Relaxed structures from a DFT study of Cu on Mo's site in free-standing monolayer 2H-MoTe2

They can include metastable forms and reference structures, such as a clean host or a free molecule. Learned potentials proposed many of the starting structures, and made any amorphous part.

A slab (CuMo35Te72, net moment 3 μB), relaxed in r2SCAN+rVV10:
108
Lattice="21.2375 0 0 -10.6187 18.3922 0 0 0 20" pbc="T T F"
Te -1.754 5.16 8.148
Te -7.026 14.291 8.148
Te 7.002 14.261 8.142
Te 5.235 17.324 8.143
Te 7.107 2.046 8.214
Te 10.631 2.047 8.201
Te 14.161 2.029 8.211
Te 17.71 2.026 8.232
Te 3.593 2.073 8.197
Te 5.327 5.13 8.214
Te 8.864 5.116 8.205
Te 12.401 5.109 8.211
Te 15.94 5.108 8.212
Te 1.792 5.156 8.178
Te -3.54 8.177 8.211
Te 0.007 8.182 8.219
Te 3.548 8.189 8.197
Te 7.089 8.181 8.201
Te 10.627 8.183 8.211
Te 14.161 8.175 8.197
Te -5.306 11.236 8.211
Te -1.769 11.239 8.197
Te 1.76 11.238 8.198
Te 5.295 11.225 8.202
Te 8.839 11.247 8.211
Te 12.395 11.248 8.212
Te -3.528 14.305 8.22
Te -0.005 14.295 8.199
Te 3.517 14.29 8.219
Te 10.611 14.322 8.232
Te -5.256 17.364 8.178
Te -1.751 17.368 8.197
Te 1.752 17.363 8.202
Te 0.014 2.102 8.281
Te -8.79 17.351 8.28
Te 8.784 17.331 8.375
Mo 3.694 0.036 10.001
Mo 10.62 0.004 10.001
Cu 0.812 0.466 10.004
Mo 5.341 3.082 10.001
Mo 8.876 3.072 10.001
Mo 12.396 3.058 10.001
Mo 15.925 3.063 10.001
Mo -1.808 3.216 10.001
Mo 1.879 3.179 10.001
Mo -3.506 6.126 10.001
Mo 0.001 6.119 10.001
Mo 7.1 6.148 10.001
Mo 10.631 6.136 10.001
Mo 14.172 6.142 10.001
Mo 3.54 6.166 10.001
Mo -1.773 9.209 10.001
Mo 1.785 9.208 10.001
Mo 5.315 9.192 10.001
Mo 8.847 9.204 10.001
Mo 12.406 9.2 10.001
Mo 15.921 9.19 10.001
Mo 3.526 12.24 10.001
Mo -7.066 12.291 10.001
Mo -3.529 12.25 10.001
Mo -0.006 12.257 10.001
Mo 7.043 12.267 10
Mo 10.617 12.257 10
Mo -8.736 15.217 10.001
Mo 8.699 15.172 9.999
Mo -5.318 15.332 10.001
Mo -1.751 15.332 10.001
Mo 1.745 15.324 10.001
Mo 5.306 15.323 10
Mo 6.872 18.338 9.999
Mo -3.508 18.373 10.001
Mo 3.528 18.357 10.001
Te 8.788 17.333 11.62
Te 0.014 2.105 11.724
Te -8.787 17.349 11.725
Te 7.108 2.046 11.788
Te 10.631 2.047 11.8
Te 14.161 2.029 11.79
Te 17.71 2.025 11.769
Te 3.594 2.074 11.805
Te 5.327 5.13 11.788
Te 8.864 5.116 11.796
Te 12.401 5.109 11.791
Te 15.94 5.108 11.789
Te 1.793 5.157 11.824
Te -3.54 8.177 11.791
Te 0.007 8.182 11.782
Te 3.548 8.19 11.804
Te 7.089 8.181 11.8
Te 10.626 8.183 11.791
Te 14.161 8.175 11.804
Te -5.306 11.236 11.791
Te -1.769 11.239 11.805
Te 1.76 11.238 11.803
Te 5.295 11.226 11.799
Te 8.839 11.247 11.79
Te 12.395 11.249 11.789
Te -3.528 14.305 11.782
Te -0.005 14.295 11.803
Te 3.517 14.291 11.782
Te 10.61 14.322 11.768
Te -5.256 17.364 11.824
Te -1.751 17.368 11.804
Te 1.752 17.363 11.799
Te -1.754 5.16 11.854
Te -7.026 14.291 11.854
Te 7.003 14.262 11.858
Te 5.236 17.324 11.857

A slab (CuMo35Te72, charge +1, net moment 2 μB), relaxed in r2SCAN+rVV10:
108
Lattice="21.2375 0 0 -10.6187 18.3922 0 0 0 20" pbc="T T F"
Te 3.578 2.066 8.135
Te -1.773 5.178 8.106
Te 1.789 5.19 8.11
Te -7.02 14.268 8.106
Te -5.229 17.346 8.11
Te 7.109 2.047 8.171
Te 10.633 2.049 8.18
Te 14.159 2.03 8.207
Te 17.69 2.006 8.222
Te -0.001 2.183 8.176
Te 5.327 5.133 8.171
Te 8.863 5.116 8.183
Te 12.397 5.108 8.192
Te 15.932 5.107 8.194
Te -3.546 8.184 8.184
Te 0.004 8.196 8.188
Te 3.553 8.194 8.179
Te 7.09 8.183 8.18
Te 10.623 8.182 8.192
Te 14.157 8.173 8.177
Te -5.304 11.23 8.185
Te -1.762 11.244 8.176
Te 1.771 11.249 8.183
Te 5.307 11.238 8.197
Te 8.837 11.247 8.207
Te 12.389 11.244 8.194
Te -3.519 14.298 8.189
Te 0.009 14.302 8.183
Te 3.541 14.306 8.232
Te 7.034 14.294 8.177
Te 10.582 14.317 8.223
Te -8.729 17.298 8.178
Te 5.277 17.337 8.178
Te -1.745 17.373 8.18
Te 1.767 17.37 8.198
Te 8.938 17.422 8.577
Cu 0.543 0.315 9.802
Mo 5.33 3.078 9.949
Mo 1.839 3.198 9.918
Mo -6.929 18.385 9.918
Mo 10.619 0.015 9.986
Mo 8.865 3.067 9.975
Mo 12.388 3.061 9.99
Mo 15.924 3.071 9.995
Mo -1.833 3.228 9.954
Mo -3.511 6.133 9.976
Mo 0.004 6.116 9.958
Mo 3.534 6.141 9.964
Mo 7.088 6.143 9.975
Mo 10.627 6.135 9.982
Mo 14.167 6.143 9.983
Mo -1.776 9.21 9.976
Mo 1.783 9.208 9.977
Mo 5.322 9.189 9.985
Mo 8.845 9.197 9.989
Mo 12.403 9.197 9.983
Mo 15.918 9.19 9.98
Mo -3.531 12.249 9.976
Mo 3.533 12.241 9.998
Mo -7.063 12.285 9.977
Mo -0.001 12.261 9.985
Mo 7.054 12.272 10.006
Mo 10.621 12.254 9.995
Mo -8.739 15.19 9.954
Mo -5.321 15.338 9.958
Mo -1.752 15.333 9.978
Mo 1.748 15.331 9.998
Mo 5.326 15.336 10.032
Mo -3.533 18.381 9.965
Mo 3.537 18.365 10.006
Mo 8.727 15.166 10.063
Mo 6.881 18.368 10.063
Te -0.011 2.038 11.588
Te -8.86 17.363 11.588
Te 3.549 2.049 11.715
Te 7.084 2.048 11.756
Te 14.154 2.044 11.787
Te 10.618 2.053 11.788
Te 17.709 2.068 11.786
Te 1.775 5.138 11.784
Te 5.316 5.111 11.756
Te 8.855 5.112 11.772
Te 12.395 5.114 11.778
Te 15.937 5.123 11.775
Te -1.752 5.164 11.817
Te -3.541 8.181 11.772
Te 0.004 8.176 11.752
Te 3.544 8.172 11.773
Te 7.086 8.169 11.787
Te 10.626 8.178 11.778
Te 14.161 8.176 11.788
Te -5.304 11.235 11.772
Te -1.769 11.24 11.783
Te 1.759 11.233 11.79
Te 5.297 11.216 11.794
Te 8.847 11.236 11.786
Te 12.404 11.24 11.775
Te -7.023 14.292 11.818
Te -3.536 14.308 11.753
Te -0.011 14.299 11.791
Te 3.514 14.29 11.787
Te 10.645 14.302 11.785
Te 8.658 17.259 11.83
Te -5.282 17.361 11.785
Te -1.769 17.376 11.774
Te 1.744 17.372 11.795
Te 7.003 14.241 11.894
Te 5.218 17.337 11.894

A slab (CuMo35Te72, charge +1, net moment 4 μB), relaxed in r2SCAN+rVV10:
108
Lattice="21.2375 0 0 -10.6187 18.3922 0 0 0 20" pbc="T T F"
Te -7.024 14.259 8.123
Te 7.025 14.259 8.123
Te -5.256 17.346 8.125
Te 5.256 17.346 8.125
Te 7.078 2.046 8.199
Te 10.619 2.05 8.184
Te 14.159 2.046 8.199
Te 3.526 2.071 8.212
Te 17.712 2.071 8.212
Te 5.3 5.12 8.21
Te 8.846 5.107 8.196
Te 12.392 5.107 8.196
Te 15.938 5.12 8.21
Te -1.763 5.16 8.17
Te 1.763 5.16 8.17
Te -3.541 8.183 8.198
Te 0 8.178 8.229
Te 3.541 8.183 8.198
Te 7.078 8.166 8.184
Te 10.619 8.165 8.19
Te 14.16 8.166 8.184
Te -5.301 11.224 8.187
Te -1.764 11.24 8.187
Te 1.764 11.24 8.187
Te 5.301 11.224 8.187
Te 8.839 11.22 8.18
Te 12.399 11.22 8.18
Te -3.526 14.298 8.197
Te 0 14.302 8.183
Te 3.527 14.298 8.197
Te 10.619 14.268 8.16
Te -8.749 17.315 8.205
Te 8.749 17.315 8.205
Te -1.76 17.376 8.19
Te 1.76 17.376 8.19
Te 0 2.015 8.477
Mo -8.766 15.201 9.944
Mo 8.767 15.201 9.944
Cu 10.619 17.78 9.857
Mo 10.619 0.015 9.986
Mo 5.315 3.07 9.998
Mo 8.855 3.059 9.989
Mo 12.383 3.059 9.989
Mo 15.922 3.07 9.997
Mo -1.851 3.24 10.04
Mo 1.852 3.239 10.041
Mo 0 6.111 10.02
Mo 7.079 6.139 9.993
Mo 10.619 6.126 9.988
Mo 14.159 6.139 9.993
Mo -3.517 6.152 10.006
Mo 3.517 6.152 10.006
Mo -1.785 9.216 9.998
Mo 1.785 9.216 9.998
Mo 5.321 9.191 9.99
Mo 8.841 9.187 9.982
Mo 12.397 9.187 9.982
Mo 15.917 9.191 9.99
Mo -3.535 12.249 9.984
Mo 3.535 12.249 9.984
Mo 10.619 12.238 9.964
Mo -7.067 12.267 9.974
Mo 0 12.266 9.989
Mo 7.068 12.267 9.974
Mo -5.326 15.334 9.97
Mo -1.756 15.332 9.983
Mo 1.756 15.332 9.983
Mo 5.327 15.334 9.97
Mo -6.921 18.385 9.966
Mo -3.549 18.374 9.984
Mo 3.549 18.373 9.984
Mo 6.921 18.384 9.966
Te -8.839 17.371 11.622
Te 8.839 17.371 11.621
Te 0 2.195 11.749
Te 10.619 14.29 11.739
Te 3.553 2.037 11.79
Te 7.087 2.036 11.781
Te 10.619 2.046 11.793
Te 14.151 2.036 11.781
Te 17.684 2.037 11.79
Te 5.311 5.119 11.787
Te 8.85 5.107 11.784
Te 12.388 5.106 11.784
Te 15.926 5.119 11.787
Te -3.551 8.198 11.797
Te 0 8.2 11.782
Te 3.551 8.198 11.797
Te 7.085 8.174 11.792
Te 10.619 8.172 11.777
Te 14.152 8.174 11.792
Te -5.311 11.238 11.779
Te 5.311 11.238 11.779
Te 8.847 11.234 11.766
Te 12.391 11.234 11.766
Te -1.769 11.254 11.794
Te 1.769 11.254 11.794
Te -7.05 14.283 11.802
Te -3.538 14.305 11.761
Te 0 14.308 11.787
Te 3.538 14.305 11.761
Te 7.05 14.283 11.802
Te -5.274 17.338 11.82
Te 5.274 17.338 11.82
Te -1.763 17.373 11.78
Te 1.763 17.373 11.779
Te -1.782 5.195 11.877
Te 1.782 5.195 11.877

A slab (CuMo35Te72, charge +1), relaxed in r2SCAN+rVV10:
108
Lattice="21.2375 0 0 -10.6187 18.3922 0 0 0 20" pbc="T T F"
Te 3.531 2.087 8.132
Te 10.619 2.059 8.148
Te 17.709 2.085 8.134
Te -7.011 14.251 8.085
Te 7.009 14.251 8.083
Te 10.618 14.303 8.127
Te -8.665 17.294 8.053
Te 8.662 17.294 8.058
Te -5.27 17.358 8.1
Te 5.268 17.359 8.1
Te 7.074 2.064 8.169
Te 14.165 2.062 8.171
Te -1.77 5.109 8.211
Te 1.769 5.111 8.208
Te 5.305 5.135 8.184
Te 8.849 5.126 8.169
Te 12.39 5.125 8.171
Te 15.933 5.133 8.186
Te -3.535 8.169 8.197
Te -0.001 8.153 8.221
Te 3.534 8.17 8.196
Te 7.075 8.179 8.175
Te 10.619 8.186 8.179
Te 14.162 8.178 8.176
Te -5.301 11.225 8.181
Te -1.763 11.224 8.182
Te 1.762 11.224 8.182
Te 5.299 11.225 8.18
Te 8.84 11.237 8.161
Te 12.396 11.236 8.161
Te -3.52 14.293 8.168
Te -0.001 14.294 8.163
Te 3.518 14.293 8.169
Te -1.759 17.376 8.153
Te 1.758 17.376 8.154
Te 0.002 1.812 8.577
Cu 10.621 17.666 9.662
Mo 10.618 0.02 9.949
Mo 3.688 0.083 9.927
Mo 17.545 0.082 9.928
Mo 10.619 12.267 9.936
Mo -8.738 15.28 9.873
Mo -5.324 15.329 9.932
Mo 5.324 15.33 9.933
Mo 8.734 15.274 9.875
Mo -3.543 18.385 9.942
Mo 3.543 18.383 9.944
Mo 1.87 3.109 10.023
Mo 5.289 3.081 9.966
Mo 8.86 3.074 9.955
Mo 12.379 3.072 9.956
Mo 15.95 3.079 9.968
Mo 19.367 3.106 10.026
Mo -3.539 6.135 10
Mo 0.001 6.097 10.028
Mo 3.539 6.136 9.998
Mo 7.083 6.143 9.976
Mo 10.619 6.139 9.968
Mo 14.155 6.142 9.978
Mo -1.774 9.196 9.997
Mo 1.773 9.196 9.996
Mo 5.315 9.192 9.983
Mo 8.839 9.209 9.97
Mo 12.398 9.209 9.97
Mo 15.921 9.192 9.984
Mo -7.078 12.285 9.958
Mo -3.533 12.254 9.97
Mo -0.001 12.261 9.977
Mo 3.533 12.253 9.97
Mo 7.075 12.285 9.958
Mo -1.758 15.336 9.955
Mo 1.756 15.336 9.956
Te -8.872 17.477 11.515
Te 8.868 17.471 11.511
Te 7.085 2.047 11.735
Te 14.153 2.046 11.737
Te -3.541 14.317 11.738
Te 3.539 14.316 11.737
Te 10.619 14.372 11.662
Te -1.766 17.384 11.745
Te 1.763 17.384 11.746
Te 3.579 2.042 11.806
Te 17.659 2.041 11.809
Te 10.618 2.05 11.758
Te -1.78 5.11 11.841
Te 1.782 5.11 11.84
Te 5.322 5.115 11.778
Te 8.855 5.111 11.764
Te 12.382 5.11 11.764
Te 15.915 5.115 11.78
Te -3.547 8.181 11.793
Te 0 8.176 11.792
Te 3.547 8.181 11.792
Te 7.088 8.182 11.779
Te 10.618 8.187 11.761
Te 14.149 8.182 11.781
Te -1.77 11.249 11.781
Te 1.769 11.249 11.781
Te 5.316 11.249 11.763
Te -5.317 11.251 11.763
Te 8.856 11.266 11.75
Te 12.38 11.265 11.751
Te -7.069 14.324 11.762
Te -0.001 14.316 11.763
Te 7.065 14.322 11.765
Te -5.278 17.36 11.755
Te 5.276 17.358 11.76
Te 0 2.217 11.947

A slab (CuMo35Te72, charge +1, net moment 6 μB), relaxed in r2SCAN+rVV10:
108
Lattice="21.2375 0 0 -10.6187 18.3922 0 0 0 20" pbc="T T F"
Te 3.539 2.043 8.197
Te 7.083 2.043 8.208
Te 10.622 2.045 8.2
Te 14.161 2.039 8.213
Te 17.706 2.049 8.21
Te 5.31 5.113 8.208
Te 8.849 5.109 8.202
Te 12.392 5.112 8.204
Te 15.936 5.116 8.203
Te -1.772 5.162 8.161
Te 1.774 5.152 8.179
Te -3.537 8.188 8.202
Te 0.007 8.188 8.211
Te 3.544 8.187 8.196
Te 7.082 8.177 8.2
Te 10.623 8.176 8.204
Te 14.16 8.175 8.202
Te -5.297 11.235 8.202
Te -1.762 11.244 8.198
Te 1.772 11.246 8.198
Te 5.309 11.235 8.198
Te 8.846 11.245 8.214
Te 12.398 11.243 8.203
Te -7.035 14.277 8.162
Te -3.525 14.304 8.211
Te 0.006 14.304 8.198
Te 3.54 14.305 8.222
Te 7.048 14.288 8.156
Te 10.628 14.31 8.21
Te -5.27 17.353 8.179
Te -1.757 17.369 8.196
Te 1.765 17.373 8.198
Te 5.279 17.352 8.156
Te -0.004 2.104 8.257
Te -8.798 17.337 8.257
Te 8.824 17.356 8.295
Cu 0.079 0.045 9.996
Mo 3.651 0.002 9.998
Mo 10.619 0.001 10
Mo 5.305 3.063 9.999
Mo 8.857 3.067 9.999
Mo 12.384 3.068 10
Mo 15.93 3.076 10
Mo -1.816 3.195 9.999
Mo 1.828 3.161 9.998
Mo -3.527 6.149 10
Mo -0.008 6.133 9.999
Mo 7.084 6.138 9.999
Mo 10.617 6.13 10
Mo 14.166 6.133 10
Mo 3.538 6.156 9.999
Mo -5.309 9.197 10
Mo -1.767 9.209 10
Mo 1.784 9.211 10
Mo 5.31 9.196 10
Mo 8.849 9.191 10
Mo 12.394 9.202 10
Mo 3.544 12.246 10
Mo -7.057 12.263 10
Mo -3.527 12.257 10
Mo 0.003 12.264 10
Mo 7.056 12.28 10
Mo 10.629 12.258 10
Mo -8.76 15.223 9.999
Mo 8.775 15.207 10
Mo -5.312 15.319 9.999
Mo -1.75 15.332 10
Mo 1.758 15.338 10
Mo 5.333 15.341 10
Mo -3.518 18.379 9.999
Mo 3.544 18.363 10
Mo 6.938 18.387 10
Te -0.003 2.101 11.737
Te -8.801 17.339 11.737
Te 8.821 17.354 11.708
Te 3.539 2.043 11.799
Te 7.082 2.043 11.79
Te 10.622 2.045 11.799
Te 14.161 2.039 11.786
Te 17.707 2.05 11.788
Te 5.31 5.112 11.79
Te 8.849 5.109 11.797
Te 12.392 5.112 11.795
Te 15.936 5.116 11.796
Te -1.772 5.161 11.837
Te 1.774 5.151 11.818
Te -3.537 8.188 11.798
Te 0.007 8.188 11.788
Te 3.544 8.186 11.803
Te 7.082 8.176 11.799
Te 10.623 8.176 11.795
Te 14.16 8.175 11.797
Te -5.297 11.236 11.798
Te -1.762 11.244 11.802
Te 1.772 11.245 11.802
Te 5.309 11.235 11.801
Te 8.846 11.245 11.786
Te 12.399 11.243 11.796
Te -7.035 14.278 11.837
Te -3.525 14.305 11.788
Te 0.006 14.304 11.802
Te 3.54 14.305 11.778
Te 7.047 14.288 11.844
Te 10.628 14.31 11.789
Te -5.271 17.354 11.818
Te -1.757 17.369 11.803
Te 1.765 17.373 11.801
Te 5.279 17.352 11.844

A slab (CuMo35Te72, charge +2, net moment 3 μB), relaxed in HSE06:
108
Lattice="21.0747 0 0 -10.5374 18.2512 0 0 0 20" pbc="T T F"
Te -1.758 5.133 8.141
Te 1.758 5.133 8.141
Te -6.972 14.163 8.141
Te 6.971 14.163 8.14
Te -5.213 17.208 8.141
Te 5.213 17.208 8.141
Te 3.544 2.046 8.203
Te 7.041 2.023 8.219
Te 10.537 2.034 8.197
Te 14.034 2.022 8.219
Te 17.531 2.046 8.204
Te 5.272 5.087 8.218
Te 8.783 5.071 8.213
Te 12.292 5.071 8.213
Te 15.803 5.087 8.219
Te -3.521 8.124 8.21
Te 0 8.116 8.236
Te 3.521 8.124 8.21
Te 7.03 8.109 8.197
Te 10.537 8.11 8.212
Te 14.045 8.109 8.197
Te -5.263 11.141 8.209
Te 5.263 11.141 8.209
Te 8.768 11.143 8.219
Te 12.307 11.143 8.218
Te -1.752 11.156 8.201
Te 1.751 11.156 8.201
Te -3.509 14.194 8.237
Te 0 14.19 8.201
Te 3.509 14.193 8.236
Te 10.538 14.16 8.203
Te -1.742 17.239 8.21
Te 1.742 17.239 8.21
Te 0 2.08 8.402
Te -8.735 17.212 8.4
Te 8.737 17.213 8.401
Mo 3.729 0.016 10
Mo 10.537 0.02 10.001
Mo 17.345 0.015 10
Mo 8.795 3.037 10.001
Mo 12.28 3.036 10.001
Mo 5.286 3.053 10
Mo 15.788 3.052 10
Mo 1.878 3.223 10
Mo 19.197 3.223 10
Mo 0 6.037 10
Mo -3.481 6.094 10
Mo 3.482 6.094 10
Mo 7.027 6.099 10.001
Mo 10.537 6.084 10.001
Mo 14.048 6.099 10.001
Mo -1.773 9.141 10
Mo 1.773 9.141 10
Mo 5.286 9.116 10
Mo 8.769 9.117 10
Mo 12.306 9.117 10
Mo 15.789 9.116 10.001
Mo -3.508 12.145 10
Mo 3.508 12.145 10
Mo 10.538 12.148 10
Mo -7.001 12.19 10
Mo 0 12.168 10.001
Mo 7 12.19 10
Mo 8.686 15.014 9.999
Mo 12.389 15.015 10
Mo -5.31 15.233 10
Mo -1.734 15.217 10.001
Mo 1.735 15.217 10
Mo 5.309 15.234 10
Cu -10.535 18.248 10.002
Mo -3.519 18.219 10
Mo 3.519 18.219 10
Te 0 2.082 11.6
Te -8.734 17.211 11.602
Te 8.735 17.211 11.6
Te 3.543 2.046 11.796
Te 7.041 2.022 11.782
Te 10.537 2.034 11.804
Te 14.034 2.022 11.782
Te 17.532 2.046 11.796
Te 5.271 5.087 11.782
Te 8.783 5.071 11.789
Te 12.292 5.071 11.789
Te 15.804 5.087 11.782
Te -3.521 8.123 11.791
Te 0 8.116 11.764
Te 3.521 8.124 11.791
Te 7.03 8.109 11.804
Te 10.537 8.11 11.789
Te 14.045 8.109 11.804
Te -5.263 11.141 11.791
Te 5.263 11.141 11.791
Te 8.768 11.144 11.781
Te 12.307 11.144 11.782
Te -1.752 11.156 11.8
Te 1.751 11.156 11.8
Te -3.509 14.194 11.764
Te 0 14.19 11.8
Te 3.509 14.194 11.764
Te 10.537 14.161 11.796
Te -1.742 17.239 11.792
Te 1.742 17.239 11.791
Te -1.758 5.133 11.86
Te 1.758 5.133 11.859
Te -6.972 14.163 11.859
Te 6.972 14.164 11.859
Te -5.214 17.208 11.859
Te 5.213 17.208 11.859

A slab (CuMo35Te72, charge +2, net moment 1 μB), relaxed in HSE06:
108
Lattice="21.0747 0 0 -10.5374 18.2512 0 0 0 20" pbc="T T F"
Te -1.759 5.134 8.139
Te 1.756 5.132 8.139
Te -6.972 14.162 8.142
Te 6.97 14.165 8.14
Te -5.213 17.208 8.142
Te 5.211 17.208 8.14
Te 3.543 2.047 8.203
Te 7.041 2.022 8.218
Te 10.536 2.035 8.197
Te 14.031 2.022 8.219
Te 17.528 2.048 8.202
Te 5.27 5.087 8.22
Te 8.782 5.072 8.213
Te 12.29 5.072 8.212
Te 15.802 5.089 8.22
Te -3.521 8.124 8.208
Te -0.001 8.115 8.238
Te 3.52 8.123 8.21
Te 7.03 8.109 8.196
Te 10.536 8.111 8.212
Te 14.043 8.11 8.197
Te -5.262 11.141 8.209
Te 5.263 11.141 8.21
Te 8.767 11.144 8.22
Te 12.307 11.143 8.218
Te -1.751 11.157 8.201
Te 1.751 11.156 8.2
Te -3.509 14.194 8.236
Te 0 14.19 8.201
Te 3.509 14.194 8.238
Te 10.536 14.16 8.203
Te -1.742 17.239 8.209
Te 1.741 17.239 8.209
Te -0.003 2.078 8.406
Te -8.738 17.213 8.403
Te 8.735 17.215 8.404
Mo 3.729 0.016 10
Mo 10.537 0.02 10
Mo 17.339 0.019 10
Mo 8.793 3.037 10.001
Mo 12.278 3.038 10.001
Mo 5.286 3.051 10
Mo 15.787 3.052 10
Mo 1.881 3.224 10
Mo 19.19 3.226 10
Mo -0.001 6.033 10
Mo -3.481 6.096 10
Mo 3.478 6.093 10
Mo 7.026 6.1 10
Mo 10.536 6.085 10.001
Mo 14.046 6.1 10
Mo -1.775 9.141 10
Mo 1.774 9.141 10
Mo 5.286 9.116 10
Mo 8.768 9.117 10
Mo 12.304 9.118 10
Mo 15.789 9.116 10
Mo -3.508 12.146 10
Mo 3.507 12.144 10
Mo 10.54 12.148 10
Mo -7.001 12.188 10
Mo 0.001 12.167 10
Mo 6.999 12.193 10
Mo 8.686 15.012 10
Mo 12.388 15.015 10
Mo -5.308 15.232 10
Mo -1.735 15.217 10
Mo 1.734 15.218 10
Mo 5.311 15.236 10
Mo -3.518 18.22 10
Mo 3.517 18.219 10
Cu 10.539 18.245 10.002
Te -0.003 2.08 11.596
Te -8.737 17.212 11.6
Te 8.733 17.214 11.598
Te 3.543 2.046 11.797
Te 7.041 2.022 11.783
Te 10.536 2.035 11.804
Te 14.032 2.022 11.781
Te 17.529 2.047 11.798
Te 5.27 5.087 11.781
Te 8.782 5.072 11.788
Te 12.29 5.072 11.789
Te 15.802 5.088 11.781
Te -3.521 8.125 11.792
Te 0 8.115 11.762
Te 3.52 8.123 11.791
Te 7.029 8.109 11.805
Te 10.536 8.111 11.788
Te 14.044 8.11 11.804
Te -5.262 11.141 11.791
Te 5.262 11.141 11.791
Te 8.768 11.145 11.78
Te 12.307 11.143 11.783
Te -1.751 11.157 11.799
Te 1.751 11.156 11.8
Te -3.509 14.194 11.765
Te 0 14.19 11.799
Te 3.509 14.194 11.763
Te 10.536 14.16 11.797
Te -1.742 17.239 11.791
Te 1.741 17.239 11.792
Te -1.758 5.134 11.861
Te 1.755 5.132 11.861
Te -6.972 14.163 11.858
Te 6.971 14.166 11.86
Te -5.213 17.208 11.858
Te 5.212 17.208 11.861

A slab (CuMo35Te72, charge +2, net moment 1 μB), relaxed in HSE06:
108
Lattice="21.0747 0 0 -10.5374 18.2512 0 0 0 20" pbc="T T F"
Te -1.757 5.133 8.141
Te 1.758 5.133 8.141
Te -6.971 14.162 8.141
Te 6.971 14.162 8.14
Te -5.216 17.206 8.14
Te 5.216 17.206 8.14
Te 3.545 2.045 8.203
Te 7.04 2.022 8.22
Te 10.538 2.033 8.196
Te 14.035 2.022 8.22
Te 17.532 2.046 8.204
Te 5.272 5.088 8.217
Te 8.783 5.07 8.213
Te 12.293 5.07 8.213
Te 15.805 5.088 8.218
Te -3.52 8.124 8.21
Te 0 8.117 8.235
Te 3.521 8.124 8.21
Te 7.03 8.108 8.197
Te 10.538 8.108 8.212
Te 14.045 8.108 8.197
Te -5.262 11.14 8.208
Te 5.263 11.14 8.208
Te 8.768 11.141 8.22
Te 12.308 11.141 8.219
Te -1.751 11.157 8.202
Te 1.752 11.157 8.201
Te -3.509 14.194 8.237
Te 0 14.191 8.201
Te 3.509 14.193 8.237
Te 10.538 14.157 8.202
Te -1.742 17.239 8.21
Te 1.743 17.239 8.21
Te 0.001 2.076 8.407
Te -8.736 17.209 8.398
Te 8.738 17.21 8.402
Mo 3.729 0.016 10
Mo 10.538 0.021 10
Mo 17.344 0.016 10
Mo 8.796 3.035 10
Mo 12.279 3.035 10
Mo 5.285 3.056 10
Mo 15.79 3.054 10
Mo 1.879 3.223 10
Mo 19.197 3.223 10
Mo 0 6.039 10
Mo -3.481 6.095 10
Mo 3.484 6.095 10
Mo 7.026 6.098 10
Mo 10.538 6.083 10
Mo 14.049 6.097 10
Mo -1.772 9.141 10
Mo 1.773 9.141 10
Mo 5.286 9.117 10
Mo 8.77 9.115 10
Mo 12.306 9.115 10
Mo 15.79 9.117 10
Mo -3.509 12.145 10
Mo 3.509 12.144 10
Mo 10.539 12.147 10
Mo -6.999 12.188 10
Mo 0.001 12.169 10
Mo 6.999 12.189 10
Mo 8.688 15.009 10
Mo 12.388 15.01 10
Mo -5.311 15.233 10
Mo -1.734 15.217 10
Mo 1.735 15.217 10
Mo 5.311 15.233 10
Mo -3.522 18.217 10
Mo 3.522 18.217 10
Cu 10.542 18.238 10.001
Te 0.001 2.077 11.593
Te -8.736 17.209 11.603
Te 8.737 17.209 11.599
Te 3.545 2.045 11.796
Te 7.04 2.022 11.78
Te 10.538 2.033 11.805
Te 14.036 2.021 11.78
Te 17.532 2.045 11.797
Te 5.271 5.088 11.783
Te 8.783 5.07 11.788
Te 12.293 5.07 11.788
Te 15.805 5.087 11.783
Te -3.52 8.124 11.791
Te 0.001 8.116 11.765
Te 3.521 8.124 11.79
Te 7.03 8.108 11.804
Te 10.538 8.109 11.789
Te 14.045 8.108 11.804
Te -5.262 11.14 11.792
Te 5.263 11.141 11.792
Te 8.768 11.142 11.781
Te 12.308 11.141 11.781
Te -1.751 11.157 11.799
Te 1.752 11.157 11.799
Te -3.509 14.194 11.763
Te 0 14.191 11.8
Te 3.51 14.193 11.764
Te 10.538 14.157 11.798
Te -1.743 17.239 11.791
Te 1.743 17.239 11.791
Te -1.757 5.133 11.86
Te 1.758 5.133 11.859
Te -6.971 14.162 11.859
Te 6.971 14.162 11.859
Te -5.216 17.206 11.86
Te 5.216 17.206 11.86
